Relaxed surfaces of Mn8Ti7Sn5 (I-4m2)

Miller indices refer to the conventional cell with roughly a = 4.6 Å, c = 32.2 Å. A slab's termination, or an adsorbate's site, needn't be the most stable one. Unless it was free, the lattice is the bulk crystal's, which may come from another functional.

A (001) slab (8 Mn, 5 Sn and 7 Ti atoms, net moment 17.1 μB), relaxed in r2SCAN with the first 8 atoms held:
20
Lattice="4.5163 0 0 0 4.5163 0 0 0 29.3937" pbc="T T F"
Sn 0 2.258 12.222
Ti 2.258 0 12.255
Ti 0 0 13.92
Mn 2.258 2.258 13.917
Sn 2.258 0 15.624
Ti 0 2.258 15.569
Mn 0 0 17.187
Mn 2.258 2.258 17.242
Ti 0 0 7.307
Mn 2.258 2.258 7.289
Ti 0 2.258 8.967
Sn 2.258 0 9.059
Mn 0 0 10.644
Mn 2.258 2.258 10.649
Ti 2.258 0 18.769
Sn 0 2.258 18.813
Mn 0 0 20.433
Mn 2.258 2.258 20.436
Sn 2.258 0 22.031
Ti 0 2.258 21.976

A (001) slab (8 Mn, 5 Sn and 7 Ti atoms, net moment 17.2 μB), relaxed in r2SCAN with the first 8 atoms held:
20
Lattice="4.5163 0 0 0 4.5163 0 0 0 29.3801" pbc="T T F"
Ti 0 0 12.255
Mn 2.258 2.258 12.252
Ti 0 2.258 13.904
Sn 2.258 0 13.958
Mn 0 0 15.522
Mn 2.258 2.258 15.577
Ti 2.258 0 17.141
Sn 0 2.258 17.141
Sn 2.258 0 7.349
Ti 0 2.258 7.433
Mn 2.258 2.258 8.901
Mn 0 0 8.973
Ti 2.258 0 10.624
Sn 0 2.258 10.554
Mn 0 0 18.701
Mn 2.258 2.258 18.755
Sn 2.258 0 20.322
Ti 0 2.258 20.434
Mn 0 0 22.098
Ti 2.258 2.258 22.088

A (1 1 10) slab (40 Mn, 25 Sn and 35 Ti atoms, net moment 89.7 μB), relaxed in r2SCAN:
100
Lattice="6.387 0 0 0 22.8482 0 0 0 23.9567" pbc="T T F"
Mn 3.106 16.146 7.244
Mn 3.11 7.017 7.271
Sn 4.771 9.311 7.317
Sn 4.824 13.893 7.336
Sn 4.765 18.461 7.324
Sn 4.835 0.182 7.39
Mn 0.039 2.496 7.393
Mn 3.125 2.468 7.387
Sn 4.776 4.769 7.372
Mn 0.055 7.047 7.383
Mn 0.063 11.585 7.447
Ti 3.15 11.62 7.389
Mn 0.043 16.202 7.37
Ti 3.141 20.763 7.421
Ti 1.581 0.175 7.52
Ti 1.595 4.758 7.473
Ti 1.627 9.333 7.504
Ti 1.585 13.87 7.483
Ti 1.63 18.476 7.506
Mn 0.073 20.725 7.475
Mn 0.038 4.748 9.618
Ti 4.789 7.053 9.645
Mn 0.009 13.925 9.65
Mn 3.169 13.933 9.643
Ti 4.791 16.198 9.634
Mn 0.002 0.247 9.734
Mn 3.177 0.237 9.672
Sn 1.594 2.493 9.73
Ti 4.793 2.504 9.652
Mn 3.153 4.772 9.678
Sn 1.602 7.031 9.692
Ti 0.002 9.354 9.702
Mn 3.198 9.351 9.707
Ti 4.778 11.655 9.696
Sn 1.605 16.196 9.682
Ti 0.002 18.513 9.707
Mn 3.2 18.511 9.717
Ti 4.775 20.795 9.724
Sn 1.614 11.673 9.784
Sn 1.621 20.839 9.826
Mn 3.236 2.509 11.903
Sn 4.804 4.773 11.892
Sn 4.794 13.943 11.909
Ti 1.597 0.265 11.978
Sn 4.778 0.265 11.978
Mn 6.351 2.528 11.959
Ti 1.596 4.817 11.952
Ti 3.246 7.106 11.983
Mn 6.363 7.112 11.981
Ti 1.599 9.408 11.999
Sn 4.794 9.436 12.047
Mn 3.238 11.689 11.978
Mn 6.35 11.689 11.978
Ti 1.599 13.971 11.957
Ti 3.246 16.273 11.974
Mn 6.363 16.267 11.975
Ti 1.596 18.562 12.005
Mn 6.351 20.851 11.998
Sn 4.804 18.606 12.064
Mn 3.236 20.87 12.054
Sn 1.621 2.54 14.13
Mn 0.002 0.283 14.222
Ti 4.775 2.584 14.232
Ti 0.002 4.865 14.25
Mn 3.2 4.868 14.24
Sn 1.614 11.706 14.173
Mn 3.198 14.028 14.25
Sn 1.594 20.886 14.226
Mn 3.177 0.294 14.285
Sn 1.605 7.183 14.274
Ti 4.791 7.181 14.322
Mn 3.169 9.446 14.314
Mn 0.009 9.454 14.307
Ti 4.778 11.724 14.26
Ti 0.002 14.025 14.254
Sn 1.602 16.348 14.264
Ti 4.789 16.325 14.311
Mn 0.038 18.63 14.339
Mn 3.153 18.607 14.279
Ti 4.793 20.875 14.305
Ti 1.581 0.355 16.436
Ti 3.141 2.616 16.536
Mn 0.073 2.653 16.482
Ti 1.63 4.903 16.451
Ti 1.585 9.509 16.474
Mn 0.063 11.794 16.51
Ti 1.627 14.046 16.453
Ti 1.595 18.621 16.483
Sn 4.835 0.349 16.567
Sn 4.765 4.918 16.633
Mn 0.043 7.177 16.587
Sn 4.824 9.486 16.621
Ti 3.15 11.758 16.567
Sn 4.771 14.068 16.639
Mn 0.055 16.332 16.574
Sn 4.776 18.61 16.585
Mn 0.039 20.883 16.563
Mn 3.125 20.911 16.569
Mn 3.106 7.232 16.713
Mn 3.11 16.362 16.685

A (118) slab (40 Mn, 25 Sn and 35 Ti atoms, net moment 89.5 μB), relaxed in r2SCAN with the first 34 atoms held:
100
Lattice="6.387 0 0 3.1935 20.7426 0 0 0 27.0529" pbc="T T F"
Mn 3.193 7.67 11.565
Mn 6.387 7.714 11.599
Ti 1.597 5.455 11.86
Sn 4.79 5.455 11.86
Mn 6.387 3.196 12.121
Mn 3.193 3.239 12.155
Ti 1.597 0.937 12.382
Sn 4.79 0.98 12.416
Mn 3.193 19.395 12.623
Ti 6.387 19.398 12.625
Sn 7.984 17.076 12.837
Ti 4.79 17.102 12.857
Mn 3.193 14.843 13.118
Mn 6.387 14.843 13.118
Ti 4.79 12.583 13.378
Sn 7.984 12.609 13.399
Mn 3.193 10.29 13.613
Ti 6.387 10.288 13.611
Sn 1.597 7.962 13.82
Ti 4.79 8.005 13.853
Mn 3.193 5.747 14.115
Mn 6.387 5.704 14.081
Sn 1.597 3.488 14.376
Ti 4.79 3.488 14.376
Mn 3.193 1.229 14.637
Mn 6.387 1.272 14.671
Ti 7.984 19.713 14.898
Sn 4.79 19.756 14.932
Ti 3.193 17.431 15.141
Mn 6.387 17.429 15.139
Sn 4.79 15.109 15.353
Ti 7.984 15.135 15.373
Mn 3.193 12.876 15.634
Mn 6.387 12.876 15.634
Sn 4.842 4.966 7.373
Ti 1.591 5.041 7.542
Mn 6.458 2.687 7.633
Ti 3.107 2.751 7.559
Sn 4.744 0.402 7.74
Ti 1.625 0.395 7.913
Mn 6.309 18.801 7.926
Mn 3.207 18.867 8.041
Sn 8.01 16.541 8.266
Ti 4.777 16.538 8.418
Mn 3.245 14.243 8.61
Ti 6.346 14.271 8.555
Sn 7.961 11.944 8.732
Mn 6.279 9.642 8.915
Ti 4.819 11.999 8.915
Mn 3.272 9.694 9.006
Ti 4.784 7.317 9.256
Sn 1.598 7.445 9.32
Mn 3.172 5.157 9.622
Mn 6.395 5.182 9.657
Ti 4.761 2.908 9.873
Sn 1.616 2.937 9.951
Mn 3.183 0.623 10.109
Ti 6.386 0.631 10.093
Sn 4.787 19.062 10.332
Ti 7.978 19.078 10.309
Mn 3.183 16.811 10.571
Mn 6.369 16.822 10.57
Sn 4.805 14.588 10.916
Ti 7.965 14.555 10.859
Ti 3.201 12.265 11.094
Mn 6.382 12.262 11.099
Sn 4.787 9.933 11.32
Ti 1.594 9.976 11.293
Sn 4.796 10.629 15.904
Ti 7.977 10.612 15.921
Ti 3.196 8.313 16.14
Mn 6.384 8.313 16.13
Sn 4.809 5.987 16.301
Ti 1.581 6.032 16.373
Mn 3.19 3.744 16.612
Mn 6.375 3.77 16.663
Ti 1.597 1.505 16.929
Sn 4.797 1.527 16.873
Mn 3.164 20.008 17.138
Mn 6.412 20.061 17.2
Ti 4.81 17.764 17.378
Sn 7.96 17.768 17.375
Mn 3.272 15.503 17.694
Ti 4.778 13.172 17.797
Ti 6.331 15.478 17.775
Sn 8.013 13.191 17.934
Mn 3.218 10.869 18.187
Ti 4.824 8.583 18.324
Mn 6.309 10.94 18.306
Sn 1.567 8.615 18.503
Mn 3.254 6.332 18.61
Ti 6.34 6.301 18.668
Ti 4.775 4.034 18.811
Sn 1.638 4.028 18.941
Mn 3.237 1.704 19.205
Mn 6.326 1.732 19.216
Ti 8 20.126 19.339
Sn 4.766 20.173 19.475
Mn 3.239 17.796 19.621
Mn 6.396 17.889 19.629

A (116) slab (32 Mn, 20 Sn and 28 Ti atoms, net moment 71.3 μB), relaxed in r2SCAN:
80
Lattice="6.387 0 0 0 18.9438 0 0 0 25.2557" pbc="T T F"
Sn 4.743 10.744 7.448
Ti 0.065 1.477 7.495
Mn 3.111 1.295 7.645
Ti 1.701 10.811 7.63
Sn 1.522 17.957 7.817
Mn 3.159 8.523 7.916
Mn 0.059 8.598 7.979
Ti 4.835 18.11 8.076
Mn 6.235 15.693 8.234
Mn 3.263 15.786 8.339
Sn 4.802 6.251 8.391
Ti 1.601 6.269 8.469
Mn 0.054 4.014 8.919
Mn 3.107 3.985 8.86
Ti 4.736 13.397 8.897
Sn 1.608 13.54 8.904
Ti 1.587 1.843 9.736
Ti 0.007 11.314 9.669
Sn 4.837 1.897 9.771
Mn 3.19 11.302 9.753
Sn 1.605 9.05 10.229
Ti 4.801 9.034 10.189
Mn 0.018 18.54 10.206
Ti 3.177 18.544 10.176
Mn 0.057 6.785 10.582
Mn 3.161 6.826 10.617
Ti 1.587 16.254 10.575
Sn 4.783 16.267 10.624
Mn 3.236 14.016 11.101
Mn 6.336 14.043 11.115
Sn 1.618 4.607 11.161
Ti 4.801 4.621 11.157
Mn 3.215 2.465 11.909
Ti 1.594 11.892 11.895
Mn 0.017 2.528 11.955
Sn 4.817 11.921 11.983
Ti 4.801 0.235 12.402
Ti 3.25 9.646 12.444
Mn 6.364 9.641 12.433
Sn 1.613 0.32 12.464
Sn 4.807 7.318 12.792
Ti 0.056 16.936 12.812
Mn 3.17 16.941 12.822
Ti 1.607 7.403 12.854
Mn 3.211 5.111 13.301
Mn 0.022 5.174 13.347
Sn 1.624 14.662 13.273
Ti 4.788 14.691 13.36
Ti 1.607 3.018 14.099
Sn 4.812 3.032 14.095
Mn 3.143 12.539 14.141
Mn 0.042 12.566 14.155
Mn 6.354 0.812 14.639
Sn 1.59 10.315 14.632
Mn 3.25 0.853 14.674
Ti 4.781 10.328 14.681
Mn 3.212 8.042 15.05
Sn 4.798 17.532 15.027
Ti 6.37 8.038 15.08
Ti 1.607 17.548 15.067
Sn 1.644 5.741 15.485
Ti 4.781 5.795 15.519
Mn 6.384 15.28 15.503
Ti 3.201 15.268 15.587
Mn 3.248 3.625 16.336
Mn 6.301 3.653 16.395
Sn 4.801 13.042 16.352
Ti 1.542 13.185 16.359
Ti 4.795 1.37 16.786
Sn 1.608 1.388 16.864
Mn 0.069 10.797 16.917
Mn 3.042 10.889 17.021
Ti 1.641 8.472 17.179
Mn 3.253 17.985 17.277
Mn 6.352 18.059 17.34
Sn 4.716 8.625 17.439
Mn 6.304 6.343 17.611
Ti 4.895 15.771 17.626
Ti 3.258 6.161 17.761
Sn 1.55 15.838 17.808
